Relaxed point defects in Al2O3 (R-3c)

Each is one defect in a periodic cell, named by the atoms that it adds and removes. Nearby atoms may have rearranged, and its site needn't be the most stable one. Unless it was free, the lattice is the bulk crystal's, which may come from another functional.

Cu in place of one Al atom (Al75CuO114, atomic moments summing to 1.9 μB), loosely relaxed in r2SCAN:
190
Lattice="7.1387 9.6169 4.3317 11.8978 -1.3738 -4.3317 -4.7591 10.9908 -4.3317" pbc="T T T"
O 7.899 8.064 -7.589
O 5.414 9.734 -7.59
O 8.104 11.052 -7.589
Cu 7.138 9.617 -6.728
Al 7.145 6.865 -6.262
Al 4.753 10.987 -6.262
Al 9.519 10.997 -6.262
O 8.79 4.231 -5.414
O 6.218 5.493 -5.416
O 10.978 5.496 -5.413
O 4.027 6.759 -5.411
O 8.794 6.756 -5.41
O 6.413 8.315 -5.366
O 11.17 8.35 -5.411
O 1.65 8.352 -5.413
O 3.834 9.613 -5.41
O 8.628 9.638 -5.367
O 1.648 10.88 -5.414
O 6.375 10.896 -5.366
O 11.171 10.881 -5.415
O 4.028 12.476 -5.416
O 8.788 12.48 -5.41
O 6.22 13.741 -5.411
O 10.978 13.74 -5.414
O 8.788 15.002 -5.413
Al 7.139 4.123 -4.573
Al 11.9 4.124 -4.572
Al 0.002 8.24 -4.572
Al 4.745 8.243 -4.56
Al 9.525 8.231 -4.56
Al 2.381 12.363 -4.573
Al 7.146 12.376 -4.56
Al 11.896 12.364 -4.573
Al 9.515 16.486 -4.572
Al 11.896 1.384 -4.095
Al 4.76 5.495 -4.092
Al 9.517 5.491 -4.09
Al -2.369 9.613 -4.095
Al 2.376 9.62 -4.09
Al 7.139 9.616 -4.086
Al 11.897 9.617 -4.092
Al 4.758 13.737 -4.092
Al 9.523 13.739 -4.09
Al 11.89 17.853 -4.095
O -1.451 8.238 -3.25
O 10.24 17.745 -3.25
O 8.046 0.007 -3.247
O 10.251 1.261 -3.247
O 7.868 2.859 -3.25
O 12.627 2.867 -3.25
O 5.681 4.122 -3.249
O 10.439 4.119 -3.249
O 3.11 5.385 -3.249
O 7.867 5.384 -3.247
O 12.627 5.387 -3.248
O 0.732 6.978 -3.249
O 5.484 6.976 -3.241
O 10.247 6.976 -3.246
O 3.298 8.245 -3.246
O 8.064 8.241 -3.24
O 12.818 8.243 -3.249
O 0.727 9.507 -3.249
O 5.484 9.504 -3.24
O 10.253 9.503 -3.241
O -1.653 11.099 -3.247
O 3.109 11.102 -3.247
O 7.868 11.105 -3.24
O 12.626 11.102 -3.249
O 0.922 12.363 -3.25
O 5.68 12.37 -3.241
O 10.44 12.364 -3.247
O -1.637 13.636 -3.247
O 3.108 13.626 -3.249
O 7.871 13.629 -3.246
O 12.626 13.627 -3.25
O 5.489 15.221 -3.249
O 10.25 15.224 -3.249
O 15.008 15.206 -3.247
O 8.058 16.484 -3.249
O 12.818 16.489 -3.247
Al 4.76 2.749 -2.406
Al 9.519 2.745 -2.405
Al 14.277 2.749 -2.406
Al -2.378 6.869 -2.406
Al 2.38 6.869 -2.405
Al 7.138 6.869 -2.403
Al 11.898 6.869 -2.405
Al -0.003 10.991 -2.405
Al 4.759 10.991 -2.403
Al 9.518 10.99 -2.403
Al 14.275 10.991 -2.407
Al 2.38 15.11 -2.406
Al 7.139 15.112 -2.405
Al 11.9 15.113 -2.405
Al 9.517 19.232 -2.406
Al 4.76 0 -1.926
Al 2.382 4.124 -1.927
Al 7.14 4.122 -1.925
Al 11.897 4.123 -1.926
Al 0.002 8.242 -1.927
Al 4.76 8.245 -1.92
Al 9.516 8.242 -1.92
Al 14.274 8.243 -1.927
Al 2.379 12.363 -1.925
Al 7.14 12.363 -1.92
Al 11.897 12.365 -1.925
Al 16.656 12.365 -1.926
Al 0 16.485 -1.926
Al 4.761 16.482 -1.927
Al 9.517 16.484 -1.927
O 4.033 1.485 -1.084
O 6.219 2.748 -1.083
O 1.461 2.753 -1.092
O -0.73 4.012 -1.082
O 4.033 4.012 -1.084
O 8.79 4.01 -1.083
O 1.651 5.608 -1.084
O 6.41 5.606 -1.081
O 11.169 5.606 -1.082
O 15.927 5.604 -1.083
O 3.838 6.87 -1.081
O 8.597 6.867 -1.079
O 13.354 6.868 -1.084
O 1.651 8.132 -1.082
O 6.41 8.131 -1.077
O 11.168 8.131 -1.081
O 15.922 8.132 -1.092
O 4.029 9.728 -1.079
O 8.79 9.728 -1.078
O 13.545 9.729 -1.084
O 1.457 10.99 -1.083
O 6.217 10.99 -1.078
O 10.977 10.991 -1.082
O 15.733 10.992 -1.084
O 4.029 12.254 -1.081
O 8.79 12.254 -1.079
O 13.547 12.255 -1.083
O 1.65 13.848 -1.083
O 6.411 13.849 -1.081
O 11.169 13.85 -1.083
O 3.838 15.109 -1.084
O 8.597 15.112 -1.082
O 1.65 16.372 -1.084
O 6.411 16.373 -1.084
O 4.033 17.966 -1.092
O 6.219 19.233 -1.082
Al 2.385 1.381 -0.245
Al 4.759 5.496 -0.239
Al 9.519 5.494 -0.24
Al 2.378 9.617 -0.24
Al 7.139 9.617 -0.237
Al 11.897 9.616 -0.239
Al 16.648 9.617 -0.245
Al 4.76 13.737 -0.239
Al 9.519 13.739 -0.24
Al 2.384 17.852 -0.244
Al 4.764 2.749 0.24
Al 2.38 6.869 0.241
Al 7.14 6.868 0.243
Al 11.898 6.869 0.241
Al 4.758 10.99 0.243
Al 9.518 10.992 0.243
Al 14.273 10.994 0.24
Al 2.379 15.106 0.239
Al 7.139 15.112 0.241
O 5.491 4.234 1.082
O 3.301 5.496 1.084
O 8.06 5.493 1.083
O 5.489 6.759 1.086
O 10.249 6.756 1.082
O 3.107 8.353 1.082
O 7.866 8.354 1.088
O 12.626 8.353 1.084
O 5.681 9.618 1.088
O 10.438 9.617 1.086
O 3.107 10.88 1.083
O 7.869 10.878 1.088
O 12.624 10.881 1.083
O 5.489 12.474 1.085
O 10.249 12.476 1.083
O 3.301 13.735 1.082
O 8.061 13.74 1.082
O 5.489 15 1.084
Al 4.757 8.244 1.925
Al 9.518 8.24 1.925
Al 7.141 12.365 1.925
Al 7.139 9.617 2.415
O 6.216 8.241 3.255
O 8.792 9.505 3.255
O 6.408 11.104 3.255

Cu in place of one Al atom (Al75CuO114, charge +2), relaxed in r2SCAN:
190
Lattice="7.1387 9.6169 4.3317 11.8978 -1.3738 -4.3317 -4.7591 10.9908 -4.3317" pbc="T T T"
O 7.896 8.112 -7.546
O 5.46 9.713 -7.545
O 8.063 11.025 -7.546
Cu 7.139 9.617 -6.658
Al 7.144 6.826 -6.261
Al 4.719 11.007 -6.261
Al 9.553 11.019 -6.263
O 8.787 4.239 -5.418
O 6.217 5.49 -5.413
O 10.973 5.5 -5.415
O 4.032 6.764 -5.415
O 8.784 6.757 -5.411
O 6.431 8.334 -5.372
O 1.657 8.355 -5.415
O 11.163 8.353 -5.416
O 3.839 9.622 -5.411
O 8.602 9.647 -5.375
O 1.657 10.879 -5.418
O 6.381 10.873 -5.373
O 11.173 10.882 -5.414
O 4.026 12.479 -5.413
O 8.793 12.473 -5.411
O 6.221 13.735 -5.416
O 10.972 13.733 -5.418
O 8.787 14.996 -5.414
Al 7.14 4.116 -4.568
Al 11.899 4.131 -4.576
Al 0.008 8.238 -4.576
Al 2.374 12.367 -4.568
Al 11.902 12.368 -4.568
Al 9.511 16.482 -4.576
Al 4.703 8.25 -4.548
Al 9.54 8.192 -4.548
Al 7.173 12.41 -4.548
Al 11.871 1.4 -4.108
Al 4.758 5.488 -4.094
Al 9.518 5.48 -4.084
Al -2.343 9.628 -4.108
Al 2.366 9.625 -4.084
Al 11.905 9.62 -4.094
Al 4.752 13.743 -4.094
Al 9.533 13.747 -4.083
Al 11.889 17.823 -4.107
Al 7.138 9.617 -3.994
O 8.074 -0.018 -3.254
O 7.869 2.852 -3.25
O 5.5 6.991 -3.269
O 10.231 9.511 -3.27
O 5.683 12.348 -3.268
O 0.915 12.368 -3.25
O -1.673 13.626 -3.254
O 12.632 13.631 -3.25
O 15.017 15.244 -3.254
O 10.243 1.25 -3.24
O 12.623 2.858 -3.249
O 5.684 4.123 -3.248
O 10.441 4.116 -3.248
O 3.112 5.388 -3.247
O 7.869 5.38 -3.246
O 12.626 5.382 -3.249
O 0.727 6.983 -3.248
O 10.245 6.974 -3.242
O -1.457 8.247 -3.25
O 3.296 8.249 -3.241
O 8.064 8.235 -3.239
O 12.815 8.245 -3.247
O 0.723 9.508 -3.249
O 5.479 9.507 -3.238
O -1.659 11.113 -3.241
O 3.104 11.103 -3.246
O 7.873 11.109 -3.238
O 12.624 11.104 -3.249
O 10.443 12.368 -3.247
O 3.108 13.625 -3.248
O 7.875 13.629 -3.242
O 5.49 15.218 -3.248
O 10.252 15.228 -3.249
O 8.064 16.487 -3.249
O 12.833 16.489 -3.24
O 10.25 17.747 -3.249
Al 4.763 2.749 -2.411
Al 9.516 2.753 -2.406
Al 14.27 2.762 -2.406
Al -2.363 6.869 -2.405
Al 2.376 6.869 -2.404
Al 7.142 6.857 -2.392
Al 11.9 6.866 -2.404
Al 0.005 10.991 -2.406
Al 4.747 10.993 -2.392
Al 9.527 11 -2.392
Al 14.274 10.993 -2.411
Al 2.379 15.109 -2.411
Al 7.141 15.116 -2.404
Al 11.895 15.108 -2.406
Al 9.51 19.221 -2.406
Al 4.767 -0.003 -1.932
Al 2.382 4.124 -1.923
Al 7.14 4.118 -1.923
Al 11.895 4.128 -1.926
Al 0.007 8.243 -1.925
Al 4.756 8.248 -1.905
Al 9.515 8.238 -1.905
Al 14.276 8.244 -1.923
Al 2.375 12.366 -1.924
Al 7.145 12.365 -1.905
Al 11.901 12.368 -1.923
Al 16.657 12.373 -1.932
Al -0.007 16.481 -1.932
Al 4.76 16.485 -1.923
Al 9.515 16.481 -1.925
O 4.039 1.482 -1.088
O 1.455 2.737 -1.075
O 6.217 2.748 -1.085
O -0.73 4.013 -1.083
O 4.03 4.007 -1.081
O 8.792 4.008 -1.08
O 1.651 5.606 -1.082
O 6.408 5.606 -1.086
O 11.168 5.609 -1.08
O 15.928 5.604 -1.083
O 3.841 6.869 -1.087
O 8.594 6.866 -1.076
O 13.356 6.871 -1.082
O 1.653 8.133 -1.08
O 6.41 8.133 -1.082
O 11.168 8.136 -1.087
O 15.94 8.135 -1.074
O 4.029 9.733 -1.076
O 8.789 9.728 -1.082
O 13.552 9.73 -1.081
O 1.454 10.99 -1.082
O 6.218 10.991 -1.082
O 10.978 10.99 -1.086
O 15.733 11.001 -1.087
O 4.031 12.258 -1.085
O 8.794 12.253 -1.076
O 13.549 12.254 -1.084
O 1.651 13.85 -1.084
O 6.407 13.847 -1.087
O 11.17 13.853 -1.082
O 3.834 15.116 -1.082
O 8.596 15.11 -1.08
O 1.643 16.369 -1.087
O 6.408 16.375 -1.082
O 4.021 17.98 -1.076
O 6.219 19.234 -1.083
Al 2.402 1.366 -0.275
Al 16.653 9.641 -0.275
Al 2.361 17.845 -0.275
Al 4.758 5.494 -0.242
Al 9.52 5.493 -0.238
Al 2.377 9.619 -0.237
Al 7.139 9.618 -0.235
Al 11.9 9.617 -0.242
Al 4.759 13.743 -0.242
Al 9.521 13.741 -0.238
Al 4.765 2.751 0.233
Al 2.377 6.871 0.242
Al 7.138 6.869 0.246
Al 11.897 6.867 0.242
Al 4.759 10.993 0.247
Al 9.519 10.991 0.247
Al 14.272 10.995 0.233
Al 2.378 15.106 0.232
Al 7.142 15.114 0.242
O 5.484 4.232 1.082
O 3.299 5.498 1.081
O 8.059 5.496 1.088
O 5.488 6.757 1.085
O 10.246 6.756 1.086
O 3.109 8.356 1.085
O 7.867 8.354 1.088
O 12.626 8.352 1.081
O 5.681 9.618 1.089
O 10.441 9.618 1.085
O 3.11 10.881 1.088
O 7.869 10.88 1.089
O 12.63 10.877 1.082
O 5.487 12.477 1.086
O 10.248 12.474 1.087
O 3.301 13.743 1.082
O 8.063 13.738 1.085
O 5.491 15.002 1.08
Al 4.758 8.242 1.917
Al 9.52 8.243 1.917
Al 7.139 12.367 1.917
Al 7.138 9.617 2.404
O 6.219 8.248 3.263
O 8.784 9.506 3.263
O 6.412 11.099 3.263

Co in place of one Al atom (Al31CoO48, atomic moments summing to 2 μB), relaxed in r2SCAN:
80
Lattice="-4.7591 -8.2431 0 -9.5183 0 0 -4.7591 -2.7477 -8.6635" pbc="T T T"
Al -14.276 -8.237 -8.426
Al -9.518 -8.237 -8.424
Al -11.887 -4.114 -8.427
Al -7.15 -4.133 -8.432
O -13.369 -9.61 -7.587
O -8.548 -9.561 -7.593
O -11.168 -8.359 -7.584
O -15.912 -8.345 -7.582
O -8.786 -6.752 -7.582
O -13.543 -6.749 -7.585
O -10.977 -5.497 -7.584
O -6.215 -5.492 -7.581
O -13.534 -4.257 -7.585
O -8.797 -4.234 -7.585
O -11.166 -2.636 -7.58
O -6.49 -2.643 -7.596
Al -11.895 -6.872 -6.741
Al -7.132 -6.87 -6.74
Al -9.518 -2.749 -6.739
Co -4.773 -2.744 -6.729
Al -16.654 -9.621 -6.259
Al -11.909 -9.624 -6.279
Al -14.273 -5.491 -6.256
Al -9.514 -5.496 -6.261
O -15 -9.731 -5.414
O -10.254 -9.732 -5.426
O -12.624 -8.137 -5.42
O -7.861 -8.132 -5.416
O -15.194 -6.872 -5.415
O -10.434 -6.874 -5.42
O -12.619 -5.612 -5.415
O -7.865 -5.609 -5.413
O -10.239 -4.016 -5.413
O -5.483 -4.05 -5.364
O -12.776 -2.739 -5.36
O -8.058 -2.75 -5.414
Al -14.274 -8.245 -4.574
Al -9.502 -8.235 -4.574
Al -11.882 -4.136 -4.564
Al -7.149 -4.124 -4.562
Al -11.896 -6.876 -4.097
Al -7.13 -6.869 -4.093
Al -4.744 -2.764 -4.086
Al -9.518 -2.746 -4.092
O -10.972 -8.254 -3.265
O -6.214 -8.245 -3.251
O -8.785 -6.98 -3.254
O -11.163 -5.391 -3.253
O -4.032 -1.264 -3.255
O -13.544 -6.983 -3.249
O -6.411 -5.388 -3.239
O -8.594 -4.12 -3.248
O -3.828 -4.131 -3.238
O -11.158 -2.864 -3.237
O -6.405 -2.859 -3.248
O -8.787 -1.264 -3.248
Al -9.516 -5.498 -2.41
Al -4.755 -5.5 -2.404
Al -7.138 -1.376 -2.408
Al -2.378 -1.375 -2.412
Al -14.275 -8.244 -1.923
Al -9.518 -8.246 -1.932
Al -11.897 -4.122 -1.924
Al -7.136 -4.121 -1.923
O -12.621 -8.354 -1.083
O -7.872 -8.356 -1.098
O -10.246 -6.761 -1.093
O -5.487 -6.762 -1.079
O -12.816 -5.494 -1.089
O -8.062 -5.493 -1.086
O -10.246 -4.237 -1.086
O -5.488 -4.234 -1.082
O -7.869 -2.636 -1.084
O -3.11 -2.638 -1.085
O -10.441 -1.373 -1.082
O -5.679 -1.375 -1.089
Al -7.148 -6.869 -0.254
Al -9.525 -2.751 -0.251
Al -11.89 -6.863 -0.244
Al -4.761 -2.748 -0.242

Co in place of one Al atom (Al31CoO48, charge +2, atomic moments summing to 1.9 μB), loosely relaxed in r2SCAN:
80
Lattice="-4.7591 -8.2431 0 -9.5183 0 0 -4.7591 -2.7477 -8.6635" pbc="T T T"
Al -14.272 -8.243 -8.433
Al -9.552 -8.221 -8.445
Al -7.145 -4.166 -8.443
Al -11.864 -4.112 -8.446
O -13.33 -9.631 -7.594
O -15.942 -8.366 -7.594
O -11.176 -8.368 -7.578
O -8.794 -6.767 -7.586
O -13.545 -6.733 -7.595
O -10.978 -5.487 -7.585
O -6.195 -5.498 -7.581
O -8.78 -4.239 -7.586
O -6.356 -2.683 -7.554
O -11.176 -2.627 -7.583
O -8.649 -9.638 -7.532
O -13.551 -4.182 -7.542
Al -11.89 -6.86 -6.742
Al -7.146 -6.869 -6.744
Al -9.508 -2.762 -6.744
Co -4.759 -2.747 -6.663
Al -16.606 -9.605 -6.261
Al -11.928 -9.582 -6.26
Al -14.275 -5.537 -6.254
Al -9.518 -5.498 -6.259
O -10.261 -9.753 -5.402
O -14.986 -9.732 -5.417
O -7.873 -8.152 -5.437
O -12.63 -8.121 -5.416
O -15.205 -6.881 -5.419
O -10.439 -6.874 -5.419
O -12.629 -5.601 -5.425
O -7.862 -5.611 -5.422
O -10.247 -4.006 -5.42
O -5.461 -4.007 -5.409
O -12.832 -2.727 -5.419
O -8.039 -2.746 -5.439
Al -14.274 -8.243 -4.563
Al -9.495 -8.21 -4.56
Al -11.881 -4.159 -4.559
Al -7.176 -4.12 -4.561
Al -11.898 -6.881 -4.09
Al -7.124 -6.864 -4.09
Al -9.528 -2.743 -4.088
Al -4.761 -2.751 -4.005
O -10.967 -8.259 -3.266
O -8.773 -6.983 -3.251
O -6.399 -5.37 -3.27
O -8.6 -4.111 -3.253
O -11.184 -2.861 -3.267
O -4.019 -1.26 -3.251
O -6.216 -8.246 -3.249
O -13.547 -6.982 -3.245
O -11.173 -5.396 -3.248
O -3.834 -4.132 -3.248
O -6.418 -2.858 -3.247
O -8.789 -1.264 -3.247
Al -9.514 -5.496 -2.425
Al -4.761 -5.502 -2.413
Al -7.142 -1.37 -2.413
Al -2.371 -1.376 -2.414
Al -14.277 -8.241 -1.926
Al -9.5 -8.247 -1.921
Al -11.905 -4.136 -1.921
Al -7.141 -4.107 -1.923
O -7.843 -8.357 -1.064
O -12.628 -8.339 -1.066
O -10.221 -6.763 -1.094
O -5.495 -6.766 -1.071
O -12.829 -5.517 -1.062
O -8.065 -5.476 -1.096
O -10.258 -4.25 -1.094
O -5.491 -4.232 -1.092
O -7.876 -2.618 -1.068
O -3.105 -2.645 -1.091
O -10.427 -1.377 -1.07
O -5.676 -1.37 -1.092
Al -11.847 -6.869 -0.283
Al -7.154 -6.831 -0.284
Al -9.536 -2.783 -0.284
Al -4.759 -2.749 -0.246

Co in place of one Al atom (Al31CoO48, charge +4, atomic moments summing to 1.9 μB), loosely relaxed in r2SCAN:
80
Lattice="-4.7591 -8.2431 0 -9.5183 0 0 -4.7591 -2.7477 -8.6635" pbc="T T T"
Al -9.553 -8.212 -8.455
Al -7.143 -4.179 -8.454
Al -14.271 -8.245 -8.426
Al -11.85 -4.11 -8.449
O -13.321 -9.631 -7.594
O -15.947 -8.37 -7.598
O -11.172 -8.374 -7.581
O -8.793 -6.768 -7.586
O -13.549 -6.729 -7.598
O -10.974 -5.486 -7.586
O -6.19 -5.492 -7.583
O -8.776 -4.235 -7.596
O -11.178 -2.621 -7.58
O -8.667 -9.658 -7.524
O -13.541 -4.151 -7.517
O -6.323 -2.681 -7.533
Al -11.895 -6.854 -6.748
Al -7.148 -6.869 -6.745
Al -9.501 -2.76 -6.749
Co -4.755 -2.75 -6.657
Al -16.6 -9.602 -6.254
Al -9.522 -5.503 -6.256
Al -11.936 -9.571 -6.245
Al -14.29 -5.554 -6.249
O -10.265 -9.758 -5.402
O -14.981 -9.736 -5.42
O -7.88 -8.157 -5.44
O -12.638 -8.112 -5.415
O -15.215 -6.891 -5.419
O -10.45 -6.875 -5.42
O -12.637 -5.589 -5.439
O -7.865 -5.611 -5.427
O -10.247 -4.009 -5.416
O -5.454 -4.014 -5.406
O -8.034 -2.751 -5.45
O -12.834 -2.715 -5.414
Al -14.277 -8.239 -4.562
Al -9.499 -8.207 -4.566
Al -11.887 -4.152 -4.566
Al -7.175 -4.121 -4.563
Al -11.895 -6.884 -4.092
Al -7.119 -6.865 -4.088
Al -9.516 -2.747 -4.087
Al -4.761 -2.751 -3.999
O -10.966 -8.258 -3.264
O -8.771 -6.982 -3.259
O -6.398 -5.372 -3.268
O -8.594 -4.108 -3.254
O -11.176 -2.852 -3.276
O -6.207 -8.245 -3.245
O -13.543 -6.979 -3.242
O -11.171 -5.394 -3.247
O -3.825 -4.129 -3.249
O -6.415 -2.86 -3.245
O -8.783 -1.262 -3.242
O -4.015 -1.257 -3.244
Al -9.51 -5.492 -2.428
Al -4.761 -5.495 -2.423
Al -7.139 -1.375 -2.417
Al -2.368 -1.371 -2.418
Al -9.5 -8.251 -1.921
Al -14.273 -8.246 -1.923
Al -11.914 -4.145 -1.919
Al -7.142 -4.103 -1.923
O -7.841 -8.361 -1.065
O -10.214 -6.766 -1.095
O -5.508 -6.782 -1.053
O -12.839 -5.525 -1.062
O -8.072 -5.465 -1.099
O -10.269 -4.259 -1.102
O -5.493 -4.237 -1.096
O -3.107 -2.65 -1.09
O -7.881 -2.61 -1.06
O -10.418 -1.382 -1.056
O -5.68 -1.369 -1.094
O -12.634 -8.333 -1.048
Al -11.835 -6.86 -0.296
Al -7.178 -6.818 -0.294
Al -9.541 -2.808 -0.294
Al -4.766 -2.748 -0.251

Co in place of one Al atom (Al31CoO48, charge -2, atomic moments summing to 2 μB), loosely relaxed in r2SCAN:
80
Lattice="-4.7591 -8.2431 0 -9.5183 0 0 -4.7591 -2.7477 -8.6635" pbc="T T T"
Al -14.275 -8.245 -8.421
Al -9.511 -8.247 -8.415
Al -11.901 -4.125 -8.415
Al -7.136 -4.118 -8.415
O -13.4 -9.597 -7.585
O -8.474 -9.459 -7.642
O -15.883 -8.324 -7.586
O -11.163 -8.347 -7.585
O -13.541 -6.81 -7.586
O -8.777 -6.74 -7.584
O -10.963 -5.514 -7.584
O -6.222 -5.498 -7.585
O -13.469 -4.418 -7.641
O -8.807 -4.234 -7.583
O -11.162 -2.643 -7.585
O -6.605 -2.612 -7.642
Co -4.757 -2.749 -6.798
Al -11.913 -6.882 -6.74
Al -7.118 -6.881 -6.739
Al -9.517 -2.728 -6.739
Al -16.724 -9.654 -6.274
Al -11.83 -9.66 -6.273
Al -9.516 -5.497 -6.264
Al -14.271 -5.419 -6.273
O -15.01 -9.729 -5.415
O -12.622 -8.14 -5.415
O -7.864 -8.124 -5.408
O -15.192 -6.866 -5.415
O -10.437 -6.859 -5.409
O -12.616 -5.616 -5.408
O -7.875 -5.613 -5.409
O -10.237 -4.019 -5.409
O -8.068 -2.753 -5.408
O -10.315 -9.649 -5.293
O -5.522 -4.114 -5.292
O -12.712 -2.729 -5.293
Al -14.275 -8.244 -4.592
Al -9.516 -8.233 -4.559
Al -11.886 -4.128 -4.559
Al -7.146 -4.129 -4.559
Al -4.757 -2.749 -4.211
Al -11.901 -6.875 -4.099
Al -7.129 -6.873 -4.099
Al -9.517 -2.742 -4.099
O -6.212 -8.247 -3.251
O -13.549 -6.982 -3.25
O -8.791 -6.973 -3.258
O -11.158 -5.385 -3.258
O -8.6 -4.131 -3.258
O -8.786 -1.26 -3.251
O -10.99 -8.214 -3.207
O -6.426 -5.413 -3.208
O -3.827 -4.117 -3.24
O -11.132 -2.861 -3.207
O -6.407 -2.87 -3.24
O -4.037 -1.258 -3.241
Al -9.516 -5.497 -2.404
Al -4.747 -5.488 -2.409
Al -7.133 -1.389 -2.41
Al -2.39 -1.372 -2.41
Al -9.531 -8.251 -1.935
Al -14.275 -8.244 -1.906
Al -11.894 -4.106 -1.935
Al -7.122 -4.133 -1.935
O -12.621 -8.36 -1.081
O -7.89 -8.353 -1.128
O -10.248 -6.756 -1.093
O -5.485 -6.756 -1.082
O -12.801 -5.477 -1.128
O -8.06 -5.502 -1.093
O -10.239 -4.235 -1.093
O -5.48 -4.235 -1.078
O -7.856 -2.662 -1.129
O -3.11 -2.633 -1.079
O -10.442 -1.376 -1.082
O -5.681 -1.38 -1.079
Al -7.158 -6.887 -0.238
Al -11.898 -6.844 -0.238
Al -9.491 -2.76 -0.238
Al -4.757 -2.749 -0.235

Co in place of one Al atom (Al31CoO48, charge -1, atomic moments summing to 2.9 μB), loosely relaxed in r2SCAN:
80
Lattice="-4.7591 -8.2431 0 -9.5183 0 0 -4.7591 -2.7477 -8.6635" pbc="T T T"
Al -14.275 -8.245 -8.42
Al -9.512 -8.232 -8.424
Al -11.887 -4.132 -8.424
Al -7.149 -4.126 -8.424
O -13.385 -9.604 -7.58
O -8.507 -9.496 -7.618
O -11.161 -8.355 -7.581
O -15.896 -8.334 -7.581
O -13.543 -6.794 -7.581
O -8.778 -6.743 -7.584
O -10.965 -5.512 -7.584
O -6.217 -5.493 -7.582
O -13.484 -4.372 -7.618
O -8.804 -4.233 -7.583
O -11.169 -2.641 -7.582
O -6.556 -2.623 -7.617
Co -4.757 -2.75 -6.849
Al -11.903 -6.88 -6.738
Al -7.125 -6.873 -6.738
Al -9.52 -2.738 -6.738
Al -16.681 -9.626 -6.259
Al -11.875 -9.636 -6.258
Al -14.27 -5.469 -6.259
Al -9.516 -5.496 -6.26
O -15.006 -9.729 -5.411
O -12.625 -8.137 -5.411
O -7.864 -8.124 -5.408
O -15.194 -6.87 -5.412
O -10.436 -6.866 -5.412
O -12.617 -5.616 -5.408
O -7.87 -5.61 -5.412
O -10.242 -4.016 -5.412
O -8.067 -2.752 -5.408
O -10.29 -9.684 -5.345
O -5.502 -4.076 -5.344
O -12.756 -2.732 -5.346
Al -14.275 -8.244 -4.579
Al -9.518 -8.24 -4.567
Al -11.892 -4.123 -4.567
Al -7.138 -4.126 -4.566
Al -4.757 -2.749 -4.157
Al -11.897 -6.872 -4.093
Al -7.134 -6.871 -4.094
Al -9.516 -2.747 -4.094
O -8.79 -6.977 -3.254
O -11.161 -5.383 -3.254
O -8.596 -4.129 -3.254
O -10.984 -8.228 -3.224
O -6.214 -8.245 -3.248
O -13.546 -6.981 -3.247
O -6.416 -5.402 -3.224
O -3.83 -4.118 -3.245
O -11.147 -2.859 -3.224
O -6.405 -2.867 -3.245
O -8.787 -1.262 -3.248
O -4.035 -1.261 -3.245
Al -9.516 -5.497 -2.406
Al -4.749 -5.491 -2.409
Al -7.135 -1.385 -2.409
Al -2.386 -1.372 -2.409
Al -14.275 -8.244 -1.92
Al -9.526 -8.247 -1.933
Al -11.894 -4.112 -1.933
Al -7.128 -4.13 -1.933
O -12.627 -8.358 -1.075
O -7.882 -8.355 -1.111
O -10.247 -6.757 -1.088
O -5.484 -6.761 -1.075
O -12.807 -5.483 -1.111
O -8.06 -5.5 -1.088
O -10.241 -4.236 -1.088
O -5.482 -4.235 -1.081
O -7.859 -2.654 -1.112
O -3.109 -2.635 -1.081
O -10.438 -1.373 -1.075
O -5.68 -1.378 -1.081
Al -11.894 -6.851 -0.239
Al -7.154 -6.879 -0.239
Al -9.5 -2.761 -0.24
Al -4.757 -2.749 -0.238

Co in place of one Al atom (Al31CoO48, charge +1, atomic moments summing to 1 μB), loosely relaxed in r2SCAN:
80
Lattice="-4.7591 -8.2431 0 -9.5183 0 0 -4.7591 -2.7477 -8.6635" pbc="T T T"
Al -14.272 -8.244 -8.436
Al -9.529 -8.231 -8.433
Al -11.872 -4.11 -8.434
Al -7.131 -4.146 -8.434
O -13.335 -9.624 -7.594
O -8.607 -9.613 -7.562
O -15.931 -8.357 -7.594
O -11.167 -8.362 -7.583
O -8.786 -6.759 -7.586
O -13.54 -6.745 -7.596
O -10.97 -5.491 -7.587
O -6.2 -5.498 -7.583
O -13.527 -4.219 -7.557
O -8.777 -4.233 -7.586
O -6.385 -2.659 -7.558
O -11.164 -2.627 -7.584
Al -11.887 -6.864 -6.745
Al -7.137 -6.868 -6.745
Al -9.509 -2.752 -6.746
Co -4.753 -2.751 -6.68
Al -16.63 -9.602 -6.27
Al -11.911 -9.601 -6.266
Al -14.269 -5.518 -6.269
Al -9.511 -5.494 -6.264
O -14.996 -9.729 -5.422
O -10.246 -9.737 -5.414
O -12.622 -8.128 -5.42
O -7.86 -8.135 -5.424
O -15.193 -6.871 -5.421
O -10.433 -6.87 -5.422
O -12.623 -5.607 -5.424
O -7.858 -5.605 -5.422
O -10.243 -4.008 -5.422
O -5.466 -4.01 -5.414
O -12.824 -2.733 -5.419
O -8.048 -2.745 -5.428
Al -14.271 -8.243 -4.571
Al -9.492 -8.217 -4.568
Al -11.881 -4.151 -4.568
Al -7.164 -4.116 -4.567
Al -11.892 -6.879 -4.096
Al -7.122 -6.864 -4.097
Al -9.521 -2.741 -4.096
Al -4.756 -2.746 -4.035
O -10.961 -8.254 -3.268
O -6.209 -8.24 -3.251
O -13.541 -6.981 -3.251
O -8.773 -6.979 -3.252
O -11.167 -5.391 -3.253
O -6.398 -5.37 -3.269
O -8.596 -4.112 -3.253
O -3.832 -4.128 -3.253
O -11.177 -2.86 -3.27
O -6.41 -2.855 -3.251
O -8.785 -1.262 -3.252
O -4.015 -1.259 -3.252
Al -9.512 -5.495 -2.42
Al -4.756 -5.502 -2.411
Al -7.137 -1.366 -2.411
Al -2.364 -1.373 -2.412
Al -14.271 -8.242 -1.926
Al -9.502 -8.243 -1.924
Al -11.899 -4.128 -1.925
Al -7.135 -4.11 -1.926
O -12.619 -8.352 -1.084
O -7.847 -8.355 -1.073
O -10.231 -6.761 -1.093
O -5.487 -6.759 -1.082
O -12.82 -5.505 -1.077
O -8.057 -5.484 -1.095
O -10.248 -4.241 -1.096
O -5.484 -4.232 -1.09
O -7.868 -2.626 -1.075
O -3.102 -2.64 -1.092
O -10.43 -1.378 -1.083
O -5.67 -1.372 -1.091
Al -11.875 -6.874 -0.266
Al -7.139 -6.845 -0.271
Al -9.527 -2.765 -0.27
Al -4.752 -2.747 -0.246
